Relaxed point defects in CuInS2 (I-42d)

Each is one defect in a periodic cell, named by the atoms that it adds and removes. Nearby atoms may have rearranged, and its site needn't be the most stable one. Unless it was free, the lattice is the bulk crystal's, which may come from another functional.

Cu in place of one In atom (Cu13In11S24, charge -2), loosely relaxed in r2SCAN:
48
Lattice="2.761 -8.283 -5.5651 2.761 8.283 -5.5651 8.283 -2.761 5.5651" pbc="T T T"
Cu 5.529 -0.003 -11.112
Cu 5.577 -2.72 -8.272
In 8.185 -0.066 -8.254
Cu 5.495 2.726 -8.286
S 4.14 -4.007 -6.954
S 6.8 -1.446 -6.825
S 4.258 1.452 -6.841
In 5.544 -5.529 -5.556
Cu 8.236 -2.732 -5.589
Cu 2.823 2.736 -5.599
In 5.523 5.501 -5.553
Cu 2.798 -2.727 -5.53
Cu 5.523 0.007 -5.548
In 11.016 -0.002 -5.537
Cu 8.228 2.717 -5.535
S 4.064 -1.282 -4.294
S 6.981 1.274 -4.283
S 3.996 -6.895 -4.164
S 12.585 -4.155 -4.159
S 7.049 -4.133 -4.158
S 9.525 -1.415 -4.149
S 3.982 4.146 -4.148
In 5.449 -2.667 -2.873
In 5.588 2.671 -2.885
Cu 8.281 -5.528 -2.783
Cu 2.794 -0.053 -2.846
Cu 8.26 0.037 -2.842
In 11.045 2.747 -2.787
Cu 8.267 5.509 -2.781
In 11.145 -2.691 -2.691
S 9.655 -9.815 -1.386
S 6.895 -6.763 -1.396
S 4.16 -4.264 -1.407
S 9.675 -4.293 -1.407
S 1.39 -1.232 -1.403
S 6.907 -1.227 -1.405
S 4.133 1.233 -1.416
S 9.662 1.222 -1.391
S 6.866 4.277 -1.401
In 8.279 -2.769 -0.022
Cu 5.501 -0.005 -0.012
In 8.286 2.786 -0.009
S 9.831 -6.911 1.39
S 6.739 -4.155 1.38
S 4.27 -1.366 1.407
S 9.82 -1.383 1.376
S 6.75 1.372 1.378
In 8.293 -0.011 2.778

Cu in place of one In atom (Cu13In11S24, charge -1, atomic moments summing to 0.9 μB), relaxed in r2SCAN:
48
Lattice="2.761 -8.283 -5.5651 2.761 8.283 -5.5651 8.283 -2.761 5.5651" pbc="T T T"
Cu 5.527 -0.004 -11.121
Cu 5.58 -2.717 -8.279
In 8.199 -0.04 -8.271
Cu 5.498 2.724 -8.298
S 4.142 -4.008 -6.956
S 4.274 1.444 -6.855
S 6.789 -1.439 -6.835
In 5.541 -5.53 -5.553
Cu 8.23 -2.727 -5.591
In 11.031 0 -5.552
Cu 2.832 2.729 -5.603
In 5.523 5.51 -5.555
Cu 2.805 -2.723 -5.532
Cu 5.53 0.01 -5.537
Cu 8.231 2.721 -5.539
S 4.065 -1.291 -4.289
S 6.986 1.288 -4.271
S 3.99 -6.9 -4.17
S 12.587 -4.155 -4.167
S 7.044 -4.129 -4.157
S 9.527 -1.403 -4.152
S 3.981 4.145 -4.143
In 5.571 2.671 -2.858
Cu 8.28 -5.527 -2.785
In 5.455 -2.674 -2.848
Cu 2.797 -0.045 -2.845
Cu 8.259 0.035 -2.836
Cu 8.266 5.508 -2.784
In 11.13 -2.713 -2.707
S 9.657 -9.819 -1.393
S 6.894 -6.757 -1.392
S 4.153 -4.267 -1.401
S 9.67 -4.294 -1.409
S 1.388 -1.237 -1.404
S 6.901 -1.222 -1.396
S 4.13 1.224 -1.408
S 9.67 1.214 -1.392
S 6.861 4.288 -1.4
In 8.269 -2.777 -0.021
Cu 5.501 -0.005 0.001
In 8.279 2.777 -0.002
S 9.838 -6.913 1.387
S 6.736 -4.159 1.388
S 4.263 -1.368 1.416
S 9.822 -1.388 1.367
S 6.748 1.372 1.382
In 8.292 -5.535 2.77
In 8.293 -0.014 2.776

In in place of one S atom (Cu12In13S23, charge +1), loosely relaxed in r2SCAN:
48
Lattice="2.761 -8.283 -5.5651 2.761 8.283 -5.5651 8.283 -2.761 5.5651" pbc="T T T"
Cu 5.64 -2.681 -8.372
In 8.161 -0.131 -8.152
Cu 5.185 3.021 -7.998
S 4.095 -3.813 -7.128
S 4.13 1.429 -6.857
S 6.922 -1.738 -6.732
In 5.39 -5.401 -5.716
Cu 2.775 -2.778 -5.556
Cu 8.323 2.704 -5.56
In 5.576 -0.096 -5.467
In 10.985 -0.042 -5.52
Cu 2.785 2.771 -5.524
Cu 8.376 -2.937 -5.426
S 12.624 -4.117 -4.18
S 7.09 1.365 -4.153
S 4.024 4.155 -4.167
In 3.633 -6.928 -4.149
S 7.018 -4.249 -4.142
S 3.966 -1.427 -4.13
S 9.514 -1.447 -4.109
In 5.546 -2.804 -2.786
Cu 2.821 0.043 -2.787
Cu 8.282 -0.035 -2.757
In 5.549 2.752 -2.768
Cu 8.278 -5.565 -2.746
In 11.023 -2.833 -2.728
S 9.619 -9.751 -1.464
S 6.927 -6.807 -1.372
S 9.62 -4.33 -1.357
S 1.427 -1.22 -1.412
S 6.864 -1.224 -1.377
S 9.704 1.189 -1.401
S 4.136 1.275 -1.391
S 6.957 4.27 -1.379
S 4.148 -4.311 -1.336
Cu 10.729 5.257 -0.348
In 8.27 -2.736 0.003
Cu 5.479 0.012 -0.009
In 8.309 2.708 -0.01
In 2.806 -2.722 0.07
S 9.839 -6.932 1.388
S 6.745 -4.154 1.383
S 9.828 -1.386 1.395
S 4.295 -1.323 1.439
S 6.728 1.393 1.36
Cu 5.494 -2.778 2.731
In 8.306 0.06 2.73
In 8.275 -5.513 2.779

In in place of one S atom (Cu12In13S23, charge +3), relaxed in r2SCAN:
48
Lattice="2.761 -8.283 -5.5651 2.761 8.283 -5.5651 8.283 -2.761 5.5651" pbc="T T T"
Cu 5.553 -2.802 -8.357
In 8.415 -0.149 -8.212
Cu 5.21 3.088 -8.025
S 4.122 -3.929 -6.969
S 4.161 1.447 -6.963
S 6.913 -1.623 -6.922
In 5.656 -5.385 -5.703
Cu 2.785 -2.732 -5.564
Cu 2.802 2.762 -5.6
Cu 8.294 -2.828 -5.495
In 5.575 -0.049 -5.509
In 11.002 -0.003 -5.536
In 5.527 5.55 -5.523
S 12.598 -4.164 -4.159
S 3.984 -1.379 -4.165
S 9.492 -1.397 -4.163
S 7.097 1.372 -4.188
S 4.004 4.127 -4.194
In 3.457 -6.921 -4.134
S 7.067 -4.157 -4.106
Cu 8.328 -5.535 -2.762
In 10.983 -2.811 -2.782
In 5.522 -2.721 -2.763
Cu 2.819 0.047 -2.797
Cu 8.293 0.004 -2.786
In 5.566 2.758 -2.816
S 9.661 -9.742 -1.436
S 6.929 -6.735 -1.394
S 9.656 -4.311 -1.362
S 1.428 -1.206 -1.426
S 6.918 -1.204 -1.4
S 4.174 1.23 -1.403
S 9.703 1.211 -1.432
S 6.917 4.305 -1.398
S 4.163 -4.278 -1.348
Cu 10.73 5.223 -0.319
In 8.287 2.719 -0.061
Cu 5.558 -5.548 0.005
In 8.3 -2.717 -0.01
Cu 5.556 0.022 -0.022
S 9.847 -6.887 1.36
S 6.749 -4.122 1.356
S 4.376 -1.359 1.362
S 9.878 -1.369 1.36
S 6.764 1.405 1.376
In 8.347 0.04 2.698
In 8.264 -5.486 2.765
Cu 5.536 -2.779 2.75

In in place of one S atom (Cu12In13S23, charge -1), loosely relaxed in r2SCAN:
48
Lattice="2.761 -8.283 -5.5651 2.761 8.283 -5.5651 8.283 -2.761 5.5651" pbc="T T T"
Cu 5.611 -2.729 -8.303
Cu 5.15 3.103 -7.894
S 4.199 -3.935 -7.001
S 6.994 -1.613 -6.878
S 4.086 1.462 -6.784
Cu 2.836 -2.78 -5.571
Cu 8.329 2.704 -5.56
Cu 8.35 -2.848 -5.534
In 5.617 -0.104 -5.543
In 11.13 -0.035 -5.509
Cu 2.726 2.784 -5.493
In 5.418 -5.675 -5.418
S 12.522 -4.302 -4.215
S 9.566 -1.415 -4.155
S 7.094 1.364 -4.173
S 4.002 4.153 -4.177
In 3.233 -6.944 -4.15
S 7.132 -4.182 -4.143
S 4.018 -1.408 -4.137
Cu 8.164 5.472 -2.902
In 5.418 -8.04 -2.761
In 5.593 -2.815 -2.814
In 11.115 -2.792 -2.796
Cu 2.836 0.03 -2.779
Cu 8.3 -0.048 -2.797
In 5.512 2.727 -2.798
In 10.991 2.83 -2.752
Cu 8.328 -5.543 -2.743
S 9.535 -9.824 -1.563
S 9.724 -4.293 -1.374
S 6.924 -1.251 -1.39
S 1.405 -1.185 -1.396
S 4.194 1.235 -1.402
S 9.677 1.197 -1.406
S 6.918 4.239 -1.411
S 7.048 -6.751 -1.281
S 4.177 -4.28 -1.328
Cu 10.627 5.17 -0.369
In 8.329 -2.756 -0.008
Cu 5.493 -0.047 -0.018
In 8.188 2.629 -0.012
In 2.78 -2.707 0.061
S 6.743 -4.128 1.355
S 9.821 -1.386 1.433
S 4.243 -1.324 1.411
S 6.709 1.295 1.415
S 9.836 -6.811 1.467
In 8.332 0.039 2.843

In in place of one S atom (Cu12In13S23, charge -3), loosely relaxed in r2SCAN:
48
Lattice="2.761 -8.283 -5.5651 2.761 8.283 -5.5651 8.283 -2.761 5.5651" pbc="T T T"
Cu 5.628 -2.731 -8.347
Cu 5.191 3.029 -8.092
S 4.183 -3.881 -7.006
S 7.005 -1.608 -6.912
S 4.073 1.5 -6.822
Cu 8.423 -2.774 -5.57
Cu 2.819 -2.717 -5.568
In 5.626 -0.061 -5.61
In 5.425 -5.576 -5.342
In 3.344 -6.915 -4.178
S 12.499 -4.306 -4.22
S 7.207 -4.085 -4.164
S 4.051 -1.364 -4.16
S 9.6 -1.356 -4.172
S 7.101 1.371 -4.198
S 4.03 4.176 -4.218
In 5.466 -8.143 -2.957
Cu 8.294 -5.536 -2.761
In 5.573 -2.831 -2.808
In 11.117 -2.768 -2.813
Cu 2.845 0.04 -2.775
Cu 8.303 -0.019 -2.806
In 5.506 2.736 -2.818
Cu 8.301 5.423 -2.821
S 9.615 -9.866 -1.494
S 6.981 -6.784 -1.365
S 4.135 -4.331 -1.414
S 9.694 -4.267 -1.403
S 1.423 -1.162 -1.402
S 6.926 -1.227 -1.415
S 9.664 1.233 -1.424
S 4.176 1.278 -1.38
S 6.952 4.237 -1.417
Cu 10.745 5.19 -0.251
Cu 5.529 -5.596 -0.078
Cu 5.495 -0.036 -0.051
In 8.4 -8.246 0.006
In 2.883 -2.661 0.02
In 8.322 -2.728 -0.008
Cu 11.005 0.062 0.031
In 8.176 2.611 0.008
S 6.7 -4.128 1.243
S 9.775 -6.718 1.44
S 9.837 -1.359 1.423
S 6.705 1.275 1.447
S 4.412 -1.382 1.46
In 8.217 -5.363 2.797
In 8.348 0.02 2.889

In in place of one S atom (Cu12In13S23, charge +2, atomic moments summing to 0.7 μB), loosely relaxed in r2SCAN:
48
Lattice="2.761 -8.283 -5.5651 2.761 8.283 -5.5651 8.283 -2.761 5.5651" pbc="T T T"
Cu 5.608 -2.724 -8.347
In 8.275 -0.144 -8.174
Cu 5.182 3.038 -8.011
S 4.103 -3.868 -7.052
S 4.136 1.432 -6.889
S 6.93 -1.698 -6.794
In 5.493 -5.406 -5.697
Cu 2.77 -2.765 -5.551
In 5.57 -0.082 -5.473
In 10.98 -0.037 -5.519
Cu 8.31 2.716 -5.548
Cu 2.782 2.761 -5.543
In 5.541 5.547 -5.503
Cu 8.341 -2.909 -5.438
S 12.609 -4.148 -4.163
S 7.084 1.361 -4.158
S 4.006 4.141 -4.168
In 3.571 -6.925 -4.137
S 7.022 -4.215 -4.121
S 3.967 -1.416 -4.14
S 9.5 -1.434 -4.118
In 5.522 -2.776 -2.762
Cu 2.818 0.038 -2.789
Cu 8.281 -0.025 -2.762
In 5.543 2.747 -2.782
In 11.024 2.774 -2.783
Cu 8.276 5.502 -2.806
Cu 8.287 -5.559 -2.749
In 11.004 -2.831 -2.74
S 9.64 -9.749 -1.435
S 6.918 -6.778 -1.369
S 9.624 -4.329 -1.356
S 1.424 -1.22 -1.413
S 6.877 -1.221 -1.38
S 4.14 1.245 -1.386
S 9.696 1.19 -1.407
S 6.931 4.279 -1.386
S 4.142 -4.309 -1.336
Cu 10.733 5.239 -0.323
In 8.271 -2.737 0.005
Cu 5.497 0.004 -0.006
In 8.291 2.706 -0.03
S 9.83 -6.92 1.378
S 6.738 -4.146 1.385
S 4.323 -1.354 1.42
S 9.838 -1.387 1.388
S 6.729 1.394 1.367
In 8.311 0.048 2.716

In in place of one S atom (Cu12In13S23, charge -2, atomic moments summing to 0.6 μB), relaxed in r2SCAN:
48
Lattice="2.761 -8.283 -5.5651 2.761 8.283 -5.5651 8.283 -2.761 5.5651" pbc="T T T"
Cu 5.616 -2.734 -8.336
Cu 5.191 3.055 -7.989
S 4.189 -3.915 -7.007
S 6.981 -1.623 -6.884
S 4.081 1.471 -6.797
Cu 2.822 -2.773 -5.557
In 5.608 -0.095 -5.562
Cu 8.321 2.7 -5.573
Cu 8.364 -2.829 -5.539
In 5.41 -5.64 -5.372
In 3.296 -6.924 -4.156
S 12.503 -4.306 -4.22
S 9.572 -1.401 -4.155
S 7.09 1.361 -4.179
S 4.012 4.144 -4.199
S 7.161 -4.15 -4.13
S 4.026 -1.405 -4.134
Cu 8.197 5.463 -2.861
In 5.418 -8.081 -2.833
In 5.571 -2.842 -2.797
In 11.115 -2.789 -2.796
Cu 2.832 0.024 -2.771
Cu 8.3 -0.035 -2.792
In 5.508 2.725 -2.802
In 10.974 2.858 -2.753
Cu 8.312 -5.557 -2.734
S 9.55 -9.851 -1.524
S 9.709 -4.289 -1.374
S 6.924 -1.256 -1.402
S 1.397 -1.191 -1.403
S 4.185 1.249 -1.393
S 9.662 1.211 -1.398
S 6.923 4.232 -1.406
S 7.017 -6.777 -1.295
S 4.15 -4.295 -1.329
Cu 10.699 5.205 -0.292
In 8.32 -2.755 0.001
In 2.799 -2.689 0.046
Cu 5.495 -0.059 -0.039
In 8.169 2.615 0.015
In 8.388 -8.296 0.057
Cu 11 0.02 0.054
S 6.718 -4.118 1.33
S 4.294 -1.351 1.424
S 9.815 -1.383 1.44
S 6.693 1.266 1.437
S 9.793 -6.769 1.47
In 8.325 0.018 2.881

In in place of one Cu atom (Cu11In13S24, charge +2), relaxed in r2SCAN:
48
Lattice="2.761 -8.283 -5.5651 2.761 8.283 -5.5651 8.283 -2.761 5.5651" pbc="T T T"
Cu 5.548 -2.806 -8.313
In 8.349 -0.068 -8.267
Cu 5.493 2.81 -8.3
S 6.878 -1.542 -6.952
S 4.151 1.544 -6.953
S 4.125 -3.966 -6.937
In 5.621 -5.438 -5.623
Cu 8.255 -2.762 -5.566
Cu 2.763 2.747 -5.561
Cu 8.274 2.753 -5.563
In 5.522 0.008 -5.55
In 10.983 0.065 -5.51
In 5.589 5.429 -5.505
S 3.987 -1.382 -4.183
S 9.483 -1.389 -4.194
S 7.067 1.377 -4.177
S 3.969 4.127 -4.177
S 4.092 -6.799 -4.082
S 12.461 -4.24 -4.086
S 7.077 -4.122 -4.149
Cu 8.289 -5.515 -2.784
In 5.529 -2.732 -2.782
Cu 2.806 0.034 -2.822
Cu 8.279 -0.012 -2.789
In 5.521 2.74 -2.808
In 10.974 2.691 -2.845
Cu 8.224 5.481 -2.84
In 10.957 -2.696 -2.698
S 9.568 -9.724 -1.508
S 1.484 -1.326 -1.491
S 6.906 -6.722 -1.4
S 4.168 -4.303 -1.405
S 9.647 -4.311 -1.379
S 6.91 -1.218 -1.391
S 4.148 1.221 -1.394
S 9.66 1.194 -1.388
S 6.869 4.309 -1.409
In 8.189 2.7 -0.09
Cu 11.033 -5.502 0.016
In 8.264 -2.763 -0.005
In 0 0 0.001
Cu 5.535 0.003 -0.018
S 9.836 -6.9 1.387
S 6.73 -4.149 1.379
S 4.308 -1.363 1.365
S 9.827 -1.395 1.374
S 6.719 1.378 1.389
In 8.359 0.074 2.694

In in place of one Cu atom (Cu11In13S24, charge +1, atomic moments summing to 0.7 μB), relaxed in r2SCAN:
48
Lattice="2.761 -8.283 -5.5651 2.761 8.283 -5.5651 8.283 -2.761 5.5651" pbc="T T T"
Cu 5.569 -2.814 -8.295
In 8.369 -0.036 -8.283
Cu 5.496 2.807 -8.293
S 6.915 -1.532 -6.963
S 4.139 1.542 -6.958
S 4.146 -3.991 -6.916
In 5.619 -5.461 -5.575
Cu 8.277 -2.753 -5.565
In 5.537 0.009 -5.58
Cu 8.273 2.753 -5.55
Cu 2.758 -2.753 -5.548
In 11.002 0.053 -5.533
In 5.565 5.438 -5.539
S 4.011 -1.38 -4.207
S 9.496 -1.381 -4.185
S 7.068 1.372 -4.175
S 3.961 4.128 -4.185
S 7.101 -4.106 -4.15
S 4.14 -6.766 -4.028
S 12.393 -4.317 -3.992
Cu 2.822 0.044 -2.853
Cu 8.289 -5.516 -2.777
In 5.524 -2.748 -2.785
Cu 8.282 -0.012 -2.785
In 5.515 2.748 -2.814
In 11.012 2.691 -2.841
Cu 8.214 5.493 -2.848
In 10.945 -2.731 -2.694
S 9.515 -9.654 -1.579
S 1.555 -1.378 -1.569
S 6.91 -6.707 -1.376
S 4.18 -4.306 -1.388
S 6.905 -1.225 -1.392
S 4.141 1.23 -1.405
S 9.651 1.217 -1.394
S 6.871 4.312 -1.42
S 9.62 -4.312 -1.335
In 8.191 2.724 -0.063
In 8.245 -2.757 0.029
Cu 5.516 -0.007 -0.032
Cu 11.031 -0.009 -0.01
In 11.024 5.497 -0.006
S 4.281 -1.371 1.341
S 9.842 -6.928 1.378
S 6.723 -4.159 1.403
S 9.816 -1.372 1.38
S 6.687 1.387 1.362
In 8.328 0.101 2.701
